Relaxed surfaces of La2NbTiN3O3 (P21)

Miller indices refer to the conventional cell with roughly a = 5.7 Å, b = 5.7 Å, c = 7.9 Å, beta = 90.1°. A slab's termination, or an adsorbate's site, needn't be the most stable one. Unless it was free, the lattice is the bulk crystal's, which may come from another functional.

A (10-1) slab (12 La, 18 N, 6 Nb, 18 O and 6 Ti atoms), relaxed in r2SCAN:
60
Lattice="5.6619 0 0 0 9.8187 0 0 0 31.1761" pbc="T T F"
O 5.579 4.276 8.102
Ti 5.59 2.716 8.983
N 5.53 0.648 9.229
La 2.778 0.813 9.846
La 5.52 5.884 9.816
O 1.246 7.828 10.04
N 1.38 2.952 10.125
O 4.159 7.882 10.084
N 4.189 3.029 10.177
Nb 5.574 9.162 10.62
Nb 2.743 3.9 11.182
O 1.314 5.338 11.704
N 1.402 0.263 11.819
O 4.063 5.399 11.763
N 4.147 0.296 11.875
La 2.693 7.469 11.993
La 5.604 2.333 12.227
O 5.601 7.641 12.497
N 2.729 2.78 12.649
Ti 2.753 0.729 13.117
Ti 5.585 5.923 13.304
O 2.76 8.85 14.042
N 5.553 3.91 14.123
N 1.342 6.38 14.52
La 5.537 9.047 14.469
O 1.24 1.3 14.615
La 2.786 4.215 14.596
N 4.226 6.43 14.584
O 4.147 1.343 14.683
Nb 5.58 2.622 15.565
Nb 2.749 7.302 15.611
O 1.316 8.581 16.494
N 1.395 3.494 16.592
La 5.617 5.709 16.58
O 4.071 8.624 16.561
La 2.706 0.877 16.707
N 4.173 3.544 16.656
O 5.591 1.074 17.134
N 2.722 6.014 17.053
Ti 2.754 4.001 17.872
Ti 5.583 9.195 18.059
N 5.56 7.144 18.527
O 2.77 2.283 18.679
La 2.773 7.591 18.949
La 5.524 2.455 19.183
N 1.316 9.628 19.301
O 1.232 4.525 19.413
N 4.233 9.661 19.357
O 4.145 4.586 19.473
Nb 5.574 6.024 19.994
Nb 2.743 0.762 20.556
N 1.358 6.895 20.999
O 1.328 2.042 21.092
O 4.077 2.096 21.137
N 4.211 6.972 21.051
La 5.609 9.111 21.33
La 2.689 4.04 21.36
N 2.699 9.276 21.947
Ti 2.759 7.209 22.194
O 2.748 5.648 23.075

A (101) slab (12 La, 18 N, 6 Nb, 18 O and 6 Ti atoms), relaxed in r2SCAN:
60
Lattice="5.6619 0 0 0 9.7891 0 0 0 31.2784" pbc="T T F"
O 5.595 2.199 8.081
Nb 5.624 3.83 9.029
N 5.447 5.88 9.23
La 5.444 0.556 9.849
La 2.861 5.838 9.873
N 1.478 3.651 10.124
O 1.196 8.45 10.051
N 4.239 3.449 10.248
O 4.102 8.3 10.177
Ti 5.585 7.184 10.627
Ti 2.749 2.613 11.22
O 1.236 1.277 11.662
O 3.987 1.122 11.786
N 1.441 6.253 11.85
N 4.235 6.155 11.991
La 2.621 8.888 12.042
La 0.005 4.113 12.267
O 5.64 8.674 12.498
N 2.706 3.698 12.676
Nb 2.772 5.725 13.136
Nb 5.598 0.684 13.397
O 2.788 7.494 14.129
N 5.525 2.615 14.182
N 1.428 0.197 14.503
La 5.484 7.28 14.492
N 4.242 0.075 14.65
La 2.84 2.332 14.634
O 1.165 5.195 14.654
O 4.07 5.085 14.829
Ti 5.584 3.955 15.612
Ti 2.753 8.97 15.667
O 1.239 7.84 16.45
La 0.01 0.804 16.644
N 1.411 3.061 16.629
O 3.996 7.73 16.625
N 4.259 2.939 16.776
La 2.653 5.645 16.787
N 2.694 0.521 17.097
O 5.619 5.431 17.15
Nb 2.767 2.452 17.881
Nb 5.603 7.2 18.143
N 5.537 9.228 18.602
O 2.809 4.252 18.781
La 2.836 8.813 19.011
La 5.452 4.037 19.236
N 1.404 6.77 19.288
N 4.272 6.673 19.428
O 1.156 2.014 19.492
O 4.067 1.859 19.617
Ti 5.58 0.523 20.059
Ti 2.754 5.741 20.652
N 1.408 9.476 21.03
O 1.271 4.625 21.101
O 4.027 4.475 21.227
N 4.309 9.275 21.155
La 2.613 2.58 21.429
La 0.03 7.088 21.405
N 2.616 7.046 22.048
Nb 2.793 9.096 22.249
O 2.764 0.937 23.197

A (111) slab (24 La, 36 N, 12 Nb, 36 O and 12 Ti atoms), relaxed in r2SCAN with the first 46 atoms held:
120
Lattice="9.7891 0 0 3.2123 14.6396 0 0 0 26.4438" pbc="T T F"
La 5.676 1.454 11.447
La 4.037 5.083 11.408
La 2.388 8.774 11.447
La 10.537 12.402 11.408
O 8.688 5.382 11.583
O 5.399 12.701 11.583
O 1.376 4.058 11.821
O 7.877 11.378 11.821
N 6.359 3.878 12.109
N 3.07 11.198 12.109
Ti 2.479 2.212 12.249
Ti 8.979 9.532 12.249
O 8.337 0.848 12.37
Nb 10.595 5.984 12.369
O 5.049 8.168 12.37
Nb 7.306 13.304 12.369
N 3.354 0.531 12.49
N 9.855 7.85 12.49
N 2.647 6.519 12.82
N 9.148 13.839 12.82
La 8.945 3.094 13.062
La 7.269 6.761 13.071
La 5.657 10.414 13.062
La 3.98 14.081 13.071
N 3.777 3.293 13.35
N 10.278 10.613 13.35
O 1.216 2.015 13.803
O 7.717 9.335 13.803
Nb 5.619 3.63 13.963
O 5.209 5.823 13.984
Nb 12.12 10.95 13.963
O 11.709 13.143 13.984
Ti 7.235 0.065 14.096
N 6.195 1.799 14.088
N 10.019 5.501 14.14
Ti 3.946 7.385 14.096
N 2.906 9.119 14.088
N 6.731 12.821 14.14
O 7.526 4.283 14.708
O 4.238 11.602 14.708
La 4.037 0.703 14.997
La 2.388 4.394 15.035
La 10.537 8.023 14.997
La 8.889 11.714 15.035
O 8.688 1.002 15.171
O 5.399 8.322 15.171
O 6.026 0.242 7.278
O 2.738 7.562 7.278
La 7.426 1.901 7.825
La 4.138 9.22 7.825
O 3.182 1.619 7.977
O 9.683 8.938 7.977
N 9.618 1.398 8.699
N 6.33 8.718 8.699
Nb 4.004 3.048 8.843
N 3.032 4.719 8.805
Ti 2.589 6.561 8.761
Nb 10.505 10.367 8.843
N 9.533 12.039 8.805
Ti 9.09 13.88 8.761
O 8.476 4.912 8.893
O 5.188 12.232 8.893
N 5.95 3.246 9.157
N 2.662 10.566 9.157
La 8.693 7.313 9.412
La 5.404 14.633 9.412
La 10.361 3.69 9.576
La 7.073 11.01 9.576
N 7.084 0.248 9.778
N 3.796 7.568 9.778
O 10.922 6.558 9.986
O 7.634 13.878 9.986
Nb 8.959 0.671 10.342
Ti 7.197 4.411 10.284
Nb 5.671 7.991 10.342
Ti 3.909 11.731 10.284
N 6.302 6.16 10.48
N 3.014 13.48 10.48
N 3.544 2.59 10.62
O 8.414 2.836 10.647
N 10.044 9.91 10.62
O 5.126 10.156 10.647
O 1.036 1.305 11.205
O 7.537 8.625 11.205
O 7.978 7.018 15.382
O 4.69 14.338 15.382
N 3.022 6.777 15.684
N 9.522 14.097 15.684
Ti 9.016 5.191 15.932
Ti 5.728 12.511 15.932
Nb 0.753 1.656 15.982
Nb 7.254 8.975 15.982
N 9.817 3.48 16.05
N 6.528 10.8 16.05
O 5.223 3.459 16.305
O 11.723 10.779 16.305
N 2.635 2.163 16.532
La 5.834 6.038 16.527
N 9.135 9.483 16.532
La 12.335 13.358 16.527
La 7.454 2.471 16.707
La 4.166 9.791 16.707
N 10.327 6.443 17.073
N 7.039 13.762 17.073
O 7.717 4.988 17.343
O 4.429 12.308 17.343
Nb 2.451 6.591 17.501
Nb 8.952 13.911 17.501
N 0.187 0.808 17.579
N 6.687 8.128 17.579
Ti 3.835 3.12 17.654
Ti 10.336 10.44 17.654
N 3.346 4.924 17.821
N 9.846 12.243 17.821
O 6.439 0.88 18.15
O 3.151 8.2 18.15
La 2.301 0.331 18.48
La 8.802 7.651 18.48
O 3.678 2.021 19.059
O 10.179 9.341 19.059
